Relaxed structures: P42/mnm TaO2(100) on P63/mcm Sc5Si3(0001)

7 cells of TaO2(100) on 2 of Sc5Si3(0001), with [012] along [11-20]; the film is strained by +4.4% and +4.3% in the plane and −6.8% along its normal. The learned potential PET-MAD placed the film on the substrate, for up to three pairs of terminations. DFT then relaxed up to 6 Å on each side of the interface, with the rest of the substrate held and the rest of the film rigid, and the same atoms of each slab alone.

The interface (70 O, 40 Sc, 24 Si and 35 Ta atoms), relaxed in r2SCAN+rVV10:
169
Lattice="7.8823 0 0 0 13.6526 0 0 0 36" pbc="T T F"
Sc 0 4.556 6.554
Sc 3.942 11.383 6.554
Si 1.466 2.714 7.885
Si 5.564 4.199 7.894
Si 0.86 6.736 7.889
Si 5.407 9.54 7.885
Si 1.623 11.026 7.894
Si 4.801 13.563 7.889
Sc 1.969 0.031 8.079
Sc 6.871 1.692 8.089
Sc 2.985 5.104 8.087
Sc 5.91 6.858 8.079
Sc 2.93 8.518 8.089
Sc 6.926 11.93 8.087
Sc 3.939 2.276 9.196
Sc 7.88 9.102 9.196
Sc 0.004 4.551 9.402
Sc 3.945 11.377 9.402
Si 3.086 0.025 10.782
Sc 0.965 1.678 10.813
Si 6.32 2.661 10.783
Si 2.422 4.143 10.786
Sc 4.913 5.156 10.811
Sc 2.009 6.824 10.814
Si 7.027 6.851 10.782
Sc 4.907 8.504 10.813
Si 2.379 9.487 10.783
Si 6.363 10.97 10.786
Sc 0.972 11.982 10.811
Sc 5.95 13.651 10.814
Sc 3.941 2.275 12.223
Sc 0 4.551 12.223
Sc 0 9.102 12.223
Sc 3.941 11.377 12.223
Sc 6.971 1.625 13.599
Si 5.482 4.124 13.578
Sc 2.938 5.175 13.61
Sc 5.772 6.837 13.584
Si 5.473 9.547 13.604
Sc 2.934 8.434 13.655
Sc 6.99 11.992 13.671
Sc 2.001 13.602 13.735
Si 4.836 13.62 13.687
Si 0.685 6.806 13.803
Si 1.601 10.912 13.843
Si 1.631 2.706 13.909
Sc 4.22 2.232 15.162
Sc 7.637 4.415 15.236
Sc 4.058 11.367 15.215
Sc 7.674 9.242 15.267
Si 2.28 3.872 16.015
Si 6.904 6.83 16.012
Si 2.32 9.4 16.127
Sc 0.926 1.542 16.405
Sc 1.845 6.743 16.417
Sc 4.753 5.219 16.562
Sc 6.177 0.031 16.653
Si 3.257 0.091 16.675
Sc 1.096 11.96 16.692
Si 6.27 2.742 16.829
Si 6.243 11.043 16.815
Sc 4.796 8.458 16.956
O 0.048 13.651 17.807
Sc 3.654 2.401 18.287
O 3.946 4.472 18.391
O 1.277 6.182 18.368
O 6.287 8.23 18.506
O 2.158 11.65 18.486
Ta 4.27 11.987 18.507
O 5.723 2.584 18.55
Ta 7.182 6.493 18.585
O 4.239 9.885 18.627
Sc 2.2 9.596 18.791
Ta 1.803 13.647 19.008
Ta 7.645 1.853 19.099
Ta 2.988 6.054 19.228
Ta 6.261 10.012 19.158
Ta 5.69 4.506 19.52
O 0.253 9.979 19.913
O 3.721 13.586 19.897
O 2.819 7.829 19.988
O 1.536 1.807 20.087
O 5.701 11.704 20.125
O 6.442 0.749 20.246
O 7.215 3.459 20.321
O 1.909 4.623 20.372
O 4.01 2.658 20.451
O 7.743 7.001 20.511
O 0.757 12.631 20.513
O 4.404 5.582 20.662
O 5.329 8.73 20.722
O 2.833 10.428 20.677
Ta 0.031 5.078 21.295
Ta 4.717 0.952 21.38
Ta 5.855 6.794 21.369
Ta 6.757 12.811 21.438
Ta 2.33 3.024 21.482
Ta 1.112 10.91 21.455
Ta 3.593 8.821 21.559
O 2.869 1.244 22.43
O 0.667 3.211 22.525
O 1.677 9.093 22.48
O 7.291 10.995 22.496
O 4.983 12.985 22.532
O 6.313 5.143 22.594
O 3.955 7.221 22.608
O 5.657 2.232 22.68
O 1.186 6.168 22.721
O 7.847 0.261 22.777
O 3.394 4.127 22.767
O 6.782 8.055 22.833
O 4.51 10.08 22.783
O 2.227 11.99 22.764
Ta 1.799 0.077 23.778
Ta 7.429 2.027 23.778
Ta 5.177 3.977 23.778
Ta 2.925 5.928 23.778
Ta 0.673 7.878 23.778
Ta 6.303 9.829 23.778
Ta 4.051 11.779 23.778
O 1.323 1.796 24.852
O 6.953 3.746 24.852
O 4.701 5.696 24.852
O 2.449 7.647 24.852
O 0.197 9.597 24.852
O 5.827 11.547 24.852
O 3.575 13.498 24.852
O 6.432 0.871 25.092
O 4.18 2.821 25.092
O 1.928 4.771 25.092
O 7.558 6.722 25.092
O 5.306 8.672 25.092
O 3.054 10.623 25.092
O 0.802 12.573 25.092
Ta 4.596 1.029 26.075
Ta 2.344 2.98 26.075
Ta 0.092 4.93 26.075
Ta 5.722 6.88 26.075
Ta 3.47 8.831 26.075
Ta 1.218 10.781 26.075
Ta 6.848 12.731 26.075
O 2.814 1.248 27.197
O 0.562 3.198 27.197
O 6.192 5.149 27.197
O 3.94 7.099 27.197
O 1.688 9.049 27.197
O 7.318 11 27.197
O 5.066 12.95 27.197
O 7.793 0.162 27.54
O 5.541 2.113 27.54
O 3.289 4.063 27.54
O 1.037 6.014 27.54
O 6.667 7.964 27.54
O 4.415 9.914 27.54
O 2.163 11.865 27.54
Ta 1.814 0.087 28.329
Ta 7.444 2.038 28.329
Ta 5.192 3.988 28.329
Ta 2.94 5.939 28.329
Ta 0.688 7.889 28.329
Ta 6.318 9.839 28.329
Ta 4.066 11.79 28.329
O 0.907 1.315 29.534
O 6.537 3.265 29.534
O 4.285 5.216 29.534
O 2.033 7.166 29.534
O 7.663 9.117 29.534
O 5.411 11.067 29.534
O 3.159 13.017 29.534

The strained slab of P42/mnm TaO2(100) alone (70 O and 35 Ta atoms), relaxed in r2SCAN+rVV10:
105
Lattice="7.8823 0 0 0 13.6526 0 0 0 25.6" pbc="T T F"
O 6.562 3.207 7.035
O 4.316 5.323 7.128
O 2.783 12.537 7.104
O 0.388 0.646 7.192
O 1.51 6.173 7.247
O 6.735 8.379 7.249
O 4.73 10.415 7.366
Ta 7.693 6.82 7.942
Ta 7.432 2.057 8.187
Ta 5.983 4.828 8.201
Ta 3.033 5.905 8.343
Ta 6.158 9.727 8.42
Ta 1.776 13.58 8.37
Ta 3.773 11.674 8.53
O 0.083 10.206 8.956
O 1.389 1.87 9.114
O 6.313 0.912 9.209
O 3.601 13.602 9.24
O 2.934 7.577 9.252
O 5.632 11.678 9.315
O 4.011 2.699 9.449
O 1.991 4.653 9.415
O 7.057 3.57 9.463
O 0.484 12.772 9.505
O 4.681 5.538 9.579
O 2.992 10.251 9.58
O 5.309 8.653 9.681
O 0.118 7.136 9.768
Ta 1.243 11.009 10.267
Ta 0.117 5.057 10.435
Ta 5.998 6.778 10.44
Ta 4.73 1.1 10.519
Ta 2.473 3.017 10.491
Ta 6.655 12.965 10.546
Ta 3.323 8.599 10.85
O 1.559 9.324 11.441
O 2.857 1.358 11.53
O 0.695 3.188 11.535
O 7.325 11.138 11.482
O 4.26 7.071 11.635
O 5.671 2.367 11.738
O 6.351 5.175 11.652
O 2.271 12.118 11.654
O 4.944 13.124 11.666
O 0.042 0.302 11.808
O 3.393 4.229 11.778
O 6.814 8.161 11.835
O 4.467 9.976 11.838
O 1.119 6.041 11.87
Ta 1.839 0.138 12.798
Ta 7.469 2.088 12.798
Ta 5.217 4.038 12.798
Ta 2.965 5.989 12.798
Ta 0.713 7.939 12.798
Ta 6.343 9.889 12.798
Ta 4.091 11.84 12.798
O 1.363 1.856 13.872
O 6.993 3.807 13.872
O 4.741 5.757 13.872
O 2.489 7.707 13.872
O 0.237 9.658 13.872
O 5.867 11.608 13.872
O 3.615 13.559 13.872
O 6.472 0.931 14.113
O 4.22 2.882 14.113
O 1.968 4.832 14.113
O 7.598 6.783 14.113
O 5.346 8.733 14.113
O 3.094 10.683 14.113
O 0.842 12.634 14.113
Ta 4.636 1.09 15.095
Ta 2.384 3.04 15.095
Ta 0.132 4.991 15.095
Ta 5.762 6.941 15.095
Ta 3.51 8.891 15.095
Ta 1.258 10.842 15.095
Ta 6.888 12.792 15.095
O 2.854 1.309 16.218
O 0.602 3.259 16.218
O 6.232 5.21 16.218
O 3.98 7.16 16.218
O 1.728 9.11 16.218
O 7.358 11.061 16.218
O 5.106 13.011 16.218
O 7.833 0.223 16.56
O 5.581 2.174 16.56
O 3.329 4.124 16.56
O 1.077 6.074 16.56
O 6.707 8.025 16.56
O 4.455 9.975 16.56
O 2.203 11.925 16.56
Ta 1.854 0.148 17.35
Ta 7.484 2.099 17.35
Ta 5.232 4.049 17.35
Ta 2.98 5.999 17.35
Ta 0.728 7.95 17.35
Ta 6.358 9.9 17.35
Ta 4.106 11.85 17.35
O 0.947 1.376 18.554
O 6.577 3.326 18.554
O 4.325 5.277 18.554
O 2.073 7.227 18.554
O 7.703 9.177 18.554
O 5.451 11.128 18.554
O 3.199 13.078 18.554

The interface (70 O, 40 Sc, 24 Si and 35 Ta atoms), relaxed in r2SCAN+rVV10:
169
Lattice="7.8823 0 0 0 13.6526 0 0 0 35.84" pbc="T T F"
Sc 2.062 -0.001 7.016
Sc 6.849 1.789 7.02
Sc 2.909 5.043 7.029
Sc 6.003 6.825 7.016
Sc 2.908 8.615 7.02
Sc 6.851 11.869 7.029
Si 4.904 0.001 7.063
Si 1.49 2.575 7.05
Si 5.429 4.247 7.056
Si 0.963 6.827 7.063
Si 5.431 9.401 7.05
Si 1.488 11.074 7.056
Sc 3.938 2.278 8.21
Sc 0 4.548 8.208
Sc 7.879 9.104 8.21
Sc 3.941 11.374 8.208
Si 3.091 0.001 9.766
Sc 5.941 0.003 9.795
Sc 0.972 1.684 9.792
Si 6.336 2.678 9.768
Si 2.395 4.15 9.775
Sc 4.911 5.147 9.794
Sc 2 6.829 9.795
Si 7.032 6.828 9.766
Sc 4.913 8.51 9.792
Si 2.394 9.505 9.768
Si 6.336 10.976 9.775
Sc 0.97 11.973 9.794
Sc 3.94 2.275 11.21
Sc 7.879 4.552 11.21
Sc 7.881 9.101 11.21
Sc 3.938 11.378 11.21
Si 4.792 0.024 12.509
Sc 5.836 6.813 12.65
Sc 2.964 8.457 12.562
Si 5.449 9.528 12.614
Sc 6.92 12.007 12.58
Sc 1.961 0.023 12.695
Sc 6.977 1.619 12.665
Si 5.492 4.073 12.709
Sc 3 5.187 12.69
Si 0.792 6.824 12.662
Si 1.58 10.941 12.814
Si 1.639 2.753 13.011
Sc 7.627 9.056 14.113
Sc 7.745 4.635 14.157
Sc 4.12 11.547 14.164
Sc 4.224 2.072 14.344
Si 2.272 9.607 14.921
Si 2.297 3.887 15.135
Sc 0.759 12.166 15.318
Sc 1.938 6.925 15.548
Sc 4.761 8.398 15.596
Sc 0.942 1.548 15.662
Si 7.026 6.821 15.68
Sc 4.857 4.989 15.767
Si 6.146 10.899 15.801
Si 3.129 13.611 15.761
Si 6.527 2.887 16.033
Sc 5.795 13.489 16.822
Sc 0.365 9.762 16.924
O 7.849 0.095 17.142
Sc 0.434 4.688 17.146
Sc 3.324 10.868 17.091
O 1.327 11.527 17.172
O 4.343 9.036 17.501
O 3.895 4.172 17.567
O 1.86 6.191 17.557
Sc 3.189 2.167 17.832
O 5.43 1.389 18.178
Ta 1.831 13.138 18.195
O 7.312 8.768 18.43
Ta 7.681 1.801 18.489
Ta 5.751 3.55 18.532
Ta 3.673 5.901 18.521
Ta 1.186 7.828 18.598
Ta 5.636 9.721 18.695
O 1.67 9.686 18.88
O 7.678 3.914 19.023
O 3.353 0.33 19.193
O 1.634 2.165 19.409
O 5.361 5.5 19.434
Ta 4.247 12.205 19.44
O 0.099 6.521 19.541
O 2.984 7.455 19.567
O 4.227 2.823 19.68
O 2.455 4.762 19.69
O 6.197 11.319 19.72
O 0.806 12.322 19.765
O 7.05 0.531 19.967
O 5.472 8.217 19.984
O 3.891 10.195 20.048
Ta 5.144 1.105 20.331
Ta 1.941 10.869 20.423
Ta 0.665 4.879 20.731
Ta 2.639 3.019 20.817
Ta 6.439 6.642 20.782
Ta 7.112 12.447 21.071
Ta 3.827 8.444 21.215
O 2.038 9.117 21.648
O 3.255 1.268 21.703
O 0.186 10.854 21.732
O 5.347 13.107 21.743
O 0.885 3.156 21.813
O 6.728 4.955 21.77
O 4.722 6.79 21.852
O 6.135 2.179 21.985
O 7.265 7.984 21.999
O 2.811 11.935 21.994
O 3.903 4.09 22.064
O 1.538 5.948 22.074
O 0.468 0.053 22.155
O 4.848 9.67 22.311
Ta 0.067 1.927 23.052
Ta 5.697 3.877 23.052
Ta 3.445 5.828 23.052
Ta 1.193 7.778 23.052
Ta 6.823 9.729 23.052
Ta 4.571 11.679 23.052
Ta 2.319 13.629 23.052
O 1.843 1.696 24.126
O 7.473 3.646 24.126
O 5.221 5.596 24.126
O 2.969 7.547 24.126
O 0.717 9.497 24.126
O 6.347 11.447 24.126
O 4.095 13.398 24.126
O 6.952 0.771 24.366
O 4.7 2.721 24.366
O 2.448 4.671 24.366
O 0.196 6.622 24.366
O 5.826 8.572 24.366
O 3.574 10.523 24.366
O 1.322 12.473 24.366
Ta 5.116 0.929 25.349
Ta 2.864 2.88 25.349
Ta 0.612 4.83 25.349
Ta 6.242 6.78 25.349
Ta 3.99 8.731 25.349
Ta 1.738 10.681 25.349
Ta 7.368 12.631 25.349
O 3.334 1.148 26.471
O 1.082 3.098 26.471
O 6.712 5.049 26.471
O 4.46 6.999 26.471
O 2.208 8.949 26.471
O 7.838 10.9 26.471
O 5.586 12.85 26.471
O 0.431 0.062 26.814
O 6.061 2.013 26.814
O 3.809 3.963 26.814
O 1.557 5.914 26.814
O 7.187 7.864 26.814
O 4.935 9.814 26.814
O 2.683 11.765 26.814
Ta 0.082 1.938 27.604
Ta 5.712 3.888 27.604
Ta 3.46 5.839 27.604
Ta 1.208 7.789 27.604
Ta 6.838 9.739 27.604
Ta 4.586 11.69 27.604
Ta 2.334 13.64 27.604
O 1.427 1.215 28.808
O 7.057 3.165 28.808
O 4.805 5.116 28.808
O 2.553 7.066 28.808
O 0.301 9.016 28.808
O 5.931 10.967 28.808
O 3.679 12.917 28.808

The interface (70 O, 40 Sc, 24 Si and 35 Ta atoms), relaxed in r2SCAN+rVV10:
169
Lattice="7.8823 0 0 0 13.6526 0 0 0 35.84" pbc="T T F"
Sc 3.944 2.278 6.644
Sc 0.005 4.558 6.643
Sc 0.003 9.105 6.644
Sc 3.946 11.384 6.643
Si 4.728 0.003 7.981
Si 1.582 2.735 7.98
Si 5.526 4.091 7.979
Si 0.787 6.829 7.981
Si 5.523 9.561 7.98
Si 1.585 10.918 7.979
Sc 1.933 0 8.244
Sc 6.921 1.673 8.25
Sc 2.978 5.154 8.248
Sc 5.874 6.826 8.244
Sc 2.979 8.499 8.25
Sc 6.919 11.98 8.248
Sc 3.943 2.276 9.512
Sc 0.002 4.551 9.512
Sc 0.002 9.103 9.512
Sc 3.943 11.377 9.512
Si 3.09 0.001 10.96
Sc 5.959 0.001 11.013
Sc 0.966 1.67 11.011
Si 6.339 2.675 10.959
Si 2.399 4.151 10.961
Sc 4.906 5.16 11.011
Sc 2.018 6.828 11.013
Si 7.032 6.828 10.96
Sc 4.907 8.496 11.011
Si 2.398 9.502 10.959
Si 6.34 10.978 10.961
Sc 0.965 11.987 11.011
Sc 3.947 2.256 12.427
Sc 0.009 4.528 12.397
Sc 3.929 11.35 12.445
Sc 7.841 9.154 12.469
Sc 2.986 5.154 13.682
Si 5.525 4.119 13.815
Si 0.789 6.833 13.777
Sc 1.95 13.595 13.831
Si 4.782 13.612 13.772
Sc 6.936 1.672 13.887
Sc 5.818 6.87 13.88
Sc 2.948 8.504 13.863
Si 1.612 2.669 13.994
Si 5.467 9.566 13.95
Si 1.522 10.924 13.966
Sc 6.942 12.045 13.983
Sc 4.171 2.052 15.418
Sc 7.811 4.623 15.352
Sc 3.882 11.408 15.39
Sc 7.767 9.123 15.579
Si 2.308 3.793 16.049
Sc 2.11 6.646 16.301
Sc 4.808 5.093 16.414
Sc 1.048 1.391 16.514
Si 6.953 6.796 16.63
Si 6.61 2.747 16.728
Si 2.24 9.256 16.656
Si 6.205 11.139 16.702
Sc 4.811 8.571 16.831
Si 3.286 13.574 16.905
Sc 1.063 11.823 17.065
Sc 6.124 0.132 17.266
O 6.947 8.075 17.984
O 0.151 13.523 18.072
O 4.084 4.517 18.174
O 1.913 6.272 18.232
O 4.592 9.531 18.582
Ta 1.002 7.928 18.718
Ta 4.332 11.591 18.7
O 2.205 11.561 18.849
Ta 6.546 9.924 18.931
O 5.593 1.5 18.962
Ta 5.594 3.561 18.992
Ta 7.724 1.796 19.123
Ta 1.973 0.013 19.177
Ta 3.634 6.174 19.351
O 0.636 9.643 19.767
O 7.4 3.706 19.913
O 5.393 5.465 19.956
O 2.699 7.837 19.952
O 6.141 11.643 19.988
O 3.833 13.441 19.996
O 1.69 1.814 20.121
O 0.047 6.707 20.146
O 2.412 4.824 20.288
O 4.299 2.829 20.375
O 5.966 8.86 20.493
O 3.644 10.584 20.546
O 6.874 0.535 20.596
O 0.908 12.507 20.565
Ta 4.993 1.055 20.966
Ta 1.786 10.78 20.95
Ta 6.097 6.933 21.133
Ta 0.532 4.971 21.161
Ta 4.045 8.674 21.224
Ta 2.545 3.095 21.346
Ta 7.027 12.43 21.585
O 3.277 1.273 22.231
O 2.075 9.1 22.174
O 0.083 10.8 22.216
O 6.639 5.17 22.274
O 4.473 6.909 22.33
O 5.307 13.174 22.285
O 6.046 2.28 22.447
O 0.783 3.39 22.388
O 1.538 6.146 22.481
O 2.672 12.002 22.51
O 3.778 4.122 22.59
O 7.179 8.024 22.596
O 0.311 0.136 22.712
O 4.792 9.795 22.728
Ta 2.207 0.066 23.515
Ta 7.837 2.016 23.515
Ta 5.585 3.967 23.515
Ta 3.333 5.917 23.515
Ta 1.081 7.867 23.515
Ta 6.711 9.818 23.515
Ta 4.459 11.768 23.515
O 1.731 1.785 24.589
O 7.361 3.735 24.589
O 5.109 5.685 24.589
O 2.857 7.636 24.589
O 0.605 9.586 24.589
O 6.235 11.537 24.589
O 3.983 13.487 24.589
O 6.84 0.86 24.829
O 4.588 2.81 24.829
O 2.336 4.76 24.829
O 0.084 6.711 24.829
O 5.714 8.661 24.829
O 3.462 10.612 24.829
O 1.21 12.562 24.829
Ta 5.004 1.018 25.812
Ta 2.752 2.969 25.812
Ta 0.5 4.919 25.812
Ta 6.13 6.869 25.812
Ta 3.878 8.82 25.812
Ta 1.626 10.77 25.812
Ta 7.256 12.72 25.812
O 3.222 1.237 26.934
O 0.97 3.187 26.934
O 6.6 5.138 26.934
O 4.348 7.088 26.934
O 2.096 9.039 26.934
O 7.726 10.989 26.934
O 5.474 12.939 26.934
O 0.319 0.152 27.276
O 5.949 2.102 27.276
O 3.697 4.052 27.276
O 1.445 6.003 27.276
O 7.075 7.953 27.276
O 4.823 9.903 27.276
O 2.571 11.854 27.276
Ta 2.222 0.077 28.066
Ta 7.852 2.027 28.066
Ta 5.6 3.977 28.066
Ta 3.348 5.928 28.066
Ta 1.096 7.878 28.066
Ta 6.726 9.828 28.066
Ta 4.474 11.779 28.066
O 1.315 1.304 29.271
O 6.945 3.254 29.271
O 4.693 5.205 29.271
O 2.441 7.155 29.271
O 0.189 9.106 29.271
O 5.819 11.056 29.271
O 3.567 13.006 29.271
